Relaxed structures from a DFT study of an adlayer of CH3C on Ni/Si-terminated NiSi(111)

They can include metastable forms and reference structures, such as a clean host or a free molecule. Learned potentials proposed many of the starting structures, and made any amorphous part.

A slab (C26H39Ni42Si48), relaxed in rev-vdW-DF2 with the first 51 atoms held:
155
Lattice="12.2077 0 0 -3.6401 9.4845 0 0 0 25" pbc="T T F"
Si 10.925 0.632 6
Si 5.643 3.794 6
Si 0.36 6.955 6
Ni 10.224 2.833 6.214
Ni 4.942 5.995 6.214
Ni -0.341 9.156 6.214
Si 5.426 0.475 6.349
Si 0.144 3.637 6.349
Si 7.069 6.798 6.349
Si 1.746 1.488 6.425
Si 8.671 4.65 6.425
Si 3.389 7.811 6.425
Ni 3.874 2.291 6.56
Ni -1.409 5.453 6.56
Ni 5.516 8.614 6.56
Si 8.455 1.331 6.774
Si 3.172 4.492 6.774
Si -2.11 7.654 6.774
Ni 6.365 2.25 7.511
Ni 1.083 5.412 7.511
Ni 8.008 8.573 7.511
Ni -0.119 1.743 7.78
Ni 6.806 4.905 7.78
Ni 1.523 8.066 7.78
Si 9.998 2.662 8.517
Si 4.716 5.824 8.517
Si -0.567 8.985 8.517
Ni 2.372 1.702 8.731
Ni 9.297 4.863 8.731
Ni 4.015 8.025 8.731
Si 6.102 0.357 8.942
Si 4.499 2.505 8.866
Si 0.82 3.518 8.942
Si -0.783 5.667 8.866
Si 7.745 6.68 8.942
Si 6.142 8.828 8.866
Ni 8.229 1.16 9.077
Ni 2.947 4.321 9.077
Ni -2.336 7.483 9.077
Si 0.603 0.2 9.291
Si 7.528 3.361 9.291
Si 2.246 6.522 9.291
Ni 10.721 1.119 10.028
Ni 5.438 4.28 10.028
Ni 0.156 7.441 10.028
Ni 4.236 0.612 10.296
Ni -1.046 3.773 10.296
Ni 5.879 6.934 10.296
Si 2.147 1.531 11.033
Si 9.072 4.692 11.033
Si 3.789 7.854 11.033
Ni 6.719 0.571 11.308
Ni 1.449 3.769 11.256
Si 6.902 8.745 11.286
Si 8.841 1.31 11.364
Si -0.051 5.573 11.426
Ni 8.308 6.894 11.359
Si -1.724 7.64 11.406
Si 5.263 2.409 11.507
Si 3.63 4.491 11.482
Ni 0.432 0.016 11.567
Ni 7.355 3.18 11.726
Si 6.61 5.322 11.7
Ni 2.069 6.373 11.663
Si -0.217 2.231 11.905
Si 1.259 8.564 11.885
Ni 9.824 3.018 12.481
Ni 5.067 8.803 12.628
Ni -0.95 9.36 12.622
Ni 3.418 2.382 12.68
Ni -1.951 5.725 12.659
Ni 4.437 6.285 12.685
Si 6.552 7.115 13.343
Ni 7.436 9.164 13.5
Si 1.305 3.593 13.576
Si 6.845 0.332 13.672
Ni 0.505 5.677 13.656
Si 9.446 1.248 13.926
Ni 6.35 4.81 13.883
Si -0.794 7.5 14.017
Ni 0.995 9.42 14.085
Si 8.036 3.42 14.206
Si -1.577 4.128 14.238
Si 2.476 6.883 14.239
C 3.868 8.136 14.153
Ni -0.243 1.979 14.268
Ni 5.695 2.264 14.312
C 2.952 3.401 14.357
Si -2.797 9.054 14.369
Si 4.168 4.783 14.543
Si 9.007 6.057 14.549
Si 2.936 1.344 14.666
C 7.778 1.64 14.808
C 7.199 6.351 14.864
C 0.854 7.549 14.895
C 0.075 3.982 14.95
C 10.713 0.741 15.138
C -2.233 7.477 15.274
C 1.244 1.005 15.412
C 5.635 3.905 15.389
C 9.238 4.357 15.42
C 4.62 8.008 15.446
C 4.668 1.14 15.544
H 4.982 6.988 15.538
H 5.49 8.661 15.486
H 2.194 5.112 15.731
C 3.064 5.772 15.721
C 2.957 2.959 15.761
C 7.764 1.446 16.318
H 2.028 2.951 16.306
C 7.159 6.765 16.312
H 3.992 8.187 16.331
H 3.795 3.231 16.382
C 0.115 4.216 16.449
C 0.934 7.534 16.408
H 7.587 7.768 16.371
H 7.721 0.401 16.625
C 10.649 0.543 16.624
H 6.89 1.917 16.748
H -0.471 5.11 16.696
H 1.9 7.941 16.719
H 8.639 1.891 16.789
H 6.175 6.839 16.788
C -2.012 7.515 16.788
C 1.24 1.086 16.947
C 5.848 4.045 16.868
C 9.257 4.2 16.942
H 1.105 4.365 16.899
H 7.775 6.115 16.945
H 0.843 6.54 16.857
H 0.184 8.171 16.861
H 9.71 0.087 16.961
C 4.817 0.952 17.029
H -0.365 3.389 16.99
H 7.794 9.379 17.012
H -1.409 6.66 17.119
H -1.483 8.407 17.121
H 10.746 1.499 17.168
H 6.089 5.067 17.16
C 3.426 5.982 17.203
H 5.68 0.325 17.285
H 2.253 1.223 17.346
H 0.667 1.947 17.316
H 9.806 3.303 17.263
H 6.645 3.417 17.276
H 8.259 4.133 17.38
H 9.752 5.048 17.43
H 4.472 6.245 17.384
H 9.256 7.477 17.354
H 0.827 0.22 17.459
H 3.942 0.464 17.479
H 4.951 3.801 17.46
H 4.947 1.901 17.567
H 2.828 6.744 17.72
H 3.243 5.04 17.751

A slab (C26H39Ni42Si48), relaxed in rev-vdW-DF2 with the first 51 atoms held:
155
Lattice="12.2077 0 0 -3.6401 9.4845 0 0 0 25" pbc="T T F"
Si 10.925 0.632 6
Si 5.643 3.794 6
Si 0.36 6.955 6
Ni 10.224 2.833 6.214
Ni 4.942 5.995 6.214
Ni -0.341 9.156 6.214
Si 5.426 0.475 6.349
Si 0.144 3.637 6.349
Si 7.069 6.798 6.349
Si 1.746 1.488 6.425
Si 8.671 4.65 6.425
Si 3.389 7.811 6.425
Ni 3.874 2.291 6.56
Ni -1.409 5.453 6.56
Ni 5.516 8.614 6.56
Si 8.455 1.331 6.774
Si 3.172 4.492 6.774
Si -2.11 7.654 6.774
Ni 6.365 2.25 7.511
Ni 1.083 5.412 7.511
Ni 8.008 8.573 7.511
Ni -0.119 1.743 7.78
Ni 6.806 4.905 7.78
Ni 1.523 8.066 7.78
Si 9.998 2.662 8.517
Si 4.716 5.824 8.517
Si -0.567 8.985 8.517
Ni 2.372 1.702 8.731
Ni 9.297 4.863 8.731
Ni 4.015 8.025 8.731
Si 6.102 0.357 8.942
Si 4.499 2.505 8.866
Si 0.82 3.518 8.942
Si -0.783 5.667 8.866
Si 7.745 6.68 8.942
Si 6.142 8.828 8.866
Ni 8.229 1.16 9.077
Ni 2.947 4.321 9.077
Ni -2.336 7.483 9.077
Si 0.603 0.2 9.291
Si 7.528 3.361 9.291
Si 2.246 6.522 9.291
Ni 10.721 1.119 10.028
Ni 5.438 4.28 10.028
Ni 0.156 7.441 10.028
Ni 4.236 0.612 10.296
Ni -1.046 3.773 10.296
Ni 5.879 6.934 10.296
Si 2.147 1.531 11.033
Si 9.072 4.692 11.033
Si 3.789 7.854 11.033
Ni 1.433 3.756 11.325
Ni 8.322 6.919 11.347
Si 8.78 1.281 11.369
Si -0.057 5.575 11.419
Si 6.91 8.757 11.358
Ni 0.432 0.026 11.488
Si 5.235 2.417 11.485
Si 3.631 4.4 11.501
Si -1.708 7.71 11.469
Ni 6.626 0.571 11.628
Ni 2.131 6.256 11.583
Si 6.652 5.33 11.69
Si 1.33 8.414 11.68
Si -0.236 2.205 11.819
Ni 7.36 3.174 11.778
Ni 9.851 3.037 12.428
Ni 4.478 6.178 12.626
Ni 3.371 2.309 12.689
Ni -1.94 5.753 12.677
Ni 5.082 8.727 12.664
Ni -1.165 9.397 12.922
Si 6.592 7.126 13.375
Si 1.37 3.427 13.648
Ni 0.668 5.549 13.61
Ni 7.737 9.098 13.638
Si 9.687 1.117 13.712
Ni 1.152 9.227 13.687
Ni 5.878 2.479 13.888
Ni 6.454 4.866 13.888
Si -0.832 7.35 14.005
Si 6.949 0.457 14.081
Ni -0.486 1.996 14.104
Si 2.651 6.823 14.144
Si 8.15 3.314 14.222
Si -1.565 4.136 14.216
C 3.929 8.217 14.274
C 2.987 3.123 14.548
Si 4.188 4.6 14.477
Si 9.057 6.085 14.627
C 0.937 7.448 14.61
Si 3.492 1.209 14.787
C 8.296 1.531 14.9
C 0.09 3.894 14.927
C 7.262 6.428 14.932
Si -2.287 9.145 15.004
C 5.336 1.018 15.162
C 11.946 0.563 15.303
C 5.717 3.832 15.269
C 9.267 4.363 15.429
C -2.067 7.341 15.494
C 4.778 8.028 15.497
H 5.705 8.615 15.479
C 3.291 5.791 15.571
H 5.041 6.971 15.573
C 2.618 3.173 16.042
C 0.946 7.545 16.123
C 2.478 0.534 16.158
H 2.403 4.218 16.25
H 1.739 2.581 16.267
C 8.572 1.458 16.398
C 0.056 4.141 16.428
C 7.158 6.697 16.418
H 0.249 8.336 16.435
H 4.244 8.266 16.429
H 1.931 7.803 16.518
C 5.655 0.757 16.633
H 9.559 1.869 16.599
H 0.63 6.608 16.589
H 7.591 7.675 16.646
H 3.433 2.869 16.707
H -0.837 4.71 16.678
H 6.487 0.06 16.785
H 8.556 0.446 16.805
C 11.561 0.491 16.762
C 5.852 3.834 16.753
H 0.899 4.716 16.812
H 6.148 6.697 16.845
H 10.555 0.074 16.895
H 7.858 2.029 16.989
H 0.008 3.212 17.017
C 9.231 4.215 16.961
H 7.732 5.96 16.988
C -1.827 7.171 16.999
H 6.724 3.296 17.131
H 5.931 4.861 17.127
C 3.298 5.923 17.075
H 4.795 0.329 17.153
H 5.916 1.664 17.178
H 11.546 1.482 17.251
H 4.982 3.393 17.264
H 9.915 3.452 17.348
H 8.242 3.963 17.338
H -1.275 6.261 17.254
H 3.642 6.911 17.427
H -1.237 7.981 17.414
H 8.605 9.347 17.354
H 9.502 5.143 17.463
H 2.293 5.821 17.52
C 2.404 0.844 17.632
H 3.927 5.172 17.567
H 9.433 7.152 17.556
H 1.532 1.474 17.891
H 3.282 1.399 18.001
H -1.338 9.441 18.276

A slab (C26H39Ni42Si48, net moment 0.8 μB), relaxed in rev-vdW-DF2 with the first 51 atoms held:
155
Lattice="12.2077 0 0 -3.6401 9.4845 0 0 0 25" pbc="T T F"
Si 10.925 0.632 6
Si 5.643 3.794 6
Si 0.36 6.955 6
Ni 10.224 2.833 6.214
Ni 4.942 5.995 6.214
Ni -0.341 9.156 6.214
Si 5.426 0.475 6.349
Si 0.144 3.637 6.349
Si 7.069 6.798 6.349
Si 1.746 1.488 6.425
Si 8.671 4.65 6.425
Si 3.389 7.811 6.425
Ni 3.874 2.291 6.56
Ni -1.409 5.453 6.56
Ni 5.516 8.614 6.56
Si 8.455 1.331 6.774
Si 3.172 4.492 6.774
Si -2.11 7.654 6.774
Ni 6.365 2.25 7.511
Ni 1.083 5.412 7.511
Ni 8.008 8.573 7.511
Ni -0.119 1.743 7.78
Ni 6.806 4.905 7.78
Ni 1.523 8.066 7.78
Si 9.998 2.662 8.517
Si 4.716 5.824 8.517
Si -0.567 8.985 8.517
Ni 2.372 1.702 8.731
Ni 9.297 4.863 8.731
Ni 4.015 8.025 8.731
Si 6.102 0.357 8.942
Si 4.499 2.505 8.866
Si 0.82 3.518 8.942
Si -0.783 5.667 8.866
Si 7.745 6.68 8.942
Si 6.142 8.828 8.866
Ni 8.229 1.16 9.077
Ni 2.947 4.321 9.077
Ni -2.336 7.483 9.077
Si 0.603 0.2 9.291
Si 7.528 3.361 9.291
Si 2.246 6.522 9.291
Ni 10.721 1.119 10.028
Ni 5.438 4.28 10.028
Ni 0.156 7.441 10.028
Ni 4.236 0.612 10.296
Ni -1.046 3.773 10.296
Ni 5.879 6.934 10.296
Si 2.147 1.531 11.033
Si 9.072 4.692 11.033
Si 3.789 7.854 11.033
Ni 6.723 0.582 11.266
Si 8.838 1.318 11.349
Ni 1.443 3.77 11.319
Si 6.909 8.745 11.294
Si -0.061 5.575 11.421
Ni 8.303 6.893 11.373
Si -1.721 7.658 11.41
Si 5.228 2.391 11.549
Si 3.628 4.508 11.5
Ni 0.431 0.015 11.579
Ni 2.061 6.363 11.634
Ni 7.332 3.18 11.709
Si 6.599 5.321 11.707
Si 1.28 8.558 11.839
Si -0.219 2.233 11.933
Ni 9.809 3.022 12.46
Ni 5.075 8.811 12.608
Ni -0.924 9.392 12.639
Ni 3.358 2.478 12.692
Ni -1.966 5.734 12.655
Ni 4.386 6.297 12.713
Si 6.513 7.11 13.342
Ni 7.44 9.17 13.532
Si 6.854 0.373 13.602
Ni 0.5 5.65 13.648
Si 1.312 3.576 13.681
Si 9.444 1.268 13.917
Ni 6.29 4.797 13.884
Si -0.842 7.469 13.979
Ni 1.075 9.308 14.037
C 3.837 8.162 14.101
Si 7.997 3.436 14.172
Si 10.58 4.124 14.223
Si 2.438 6.876 14.205
Ni -0.242 1.949 14.29
Ni 5.639 2.238 14.265
Si -2.733 9.122 14.327
Si 8.95 6.076 14.528
Si 3.004 1.354 14.627
C 2.894 3.345 14.591
Si 4.115 4.741 14.575
C 7.755 1.662 14.774
C 7.141 6.343 14.869
C 0.794 7.489 14.869
C 0.007 3.984 14.954
C 10.678 0.78 15.165
C -2.285 7.5 15.238
C 1.338 1.022 15.436
C 5.576 3.854 15.39
C 9.189 4.375 15.395
C 4.586 8.112 15.401
H 5.455 8.768 15.408
C 4.633 1.037 15.493
H 4.936 7.097 15.566
C 3.207 5.953 15.658
C 2.733 3.235 16.142
C 7.748 1.501 16.285
C 7.052 6.714 16.328
H 3.951 8.352 16.26
H 1.726 2.979 16.406
C 0.031 4.309 16.432
C 0.812 7.507 16.38
H 7.449 7.726 16.439
H 7.68 0.471 16.626
C 10.6 0.54 16.642
H 3.404 2.518 16.613
H 2.95 4.185 16.614
H 8.641 1.932 16.731
H 6.892 2.008 16.708
H -0.746 5.046 16.661
H 1.778 7.855 16.741
H 0.979 4.725 16.771
H 0.61 6.544 16.85
H 6.049 6.742 16.769
C -2.095 7.483 16.757
H 0.084 8.213 16.758
C 5.72 3.993 16.875
C 9.181 4.195 16.916
H 9.652 0.095 16.971
C 4.868 0.86 16.972
C 1.237 1.005 16.965
H 7.659 6.051 16.956
H 7.735 9.352 17.01
H -0.199 3.432 17.059
H -1.525 6.6 17.067
H -1.546 8.339 17.144
H 5.717 0.207 17.211
H 10.722 1.481 17.207
H 9.812 3.356 17.238
H 5.884 5.03 17.173
C 3.261 6.129 17.158
H 6.537 3.427 17.338
H 8.181 4.018 17.318
H 9.158 7.45 17.297
H 0.771 0.121 17.39
H 2.223 1.09 17.44
H 0.655 1.853 17.358
H 4.807 3.679 17.4
H 9.565 5.081 17.436
H 3.994 0.427 17.481
H 5.064 1.81 17.486
H 3.337 7.177 17.489
H 4.107 5.605 17.616
H 2.357 5.75 17.668
